Relaxed crystal structures

BaLa2Ta2N6 (I4/mmm), relaxed in r2SCAN:
{"group": "I4/mmm", "cell": {"a": 4.103, "c": 21.107}, "sites": [["Ba", "2a", 0, 0, 0], ["La", "4e", 0, 0, 0.1812], ["Ta", "4e", 0, 0, 0.3895], ["N", "4e", 0, 0, 0.2997], ["N", "8g", 0, 0.5, 0.0963]]}

Pr3Re2N6 (I4/mmm), relaxed in r2SCAN:
{"group": "I4/mmm", "cell": {"a": 3.91, "c": 19.974}, "sites": [["Pr", "2a", 0, 0, 0], ["Pr", "4e", 0, 0, 0.1854], ["Re", "4e", 0, 0, 0.4082], ["N", "4e", 0, 0, 0.304], ["N", "8g", 0, 0.5, 0.0882]]}
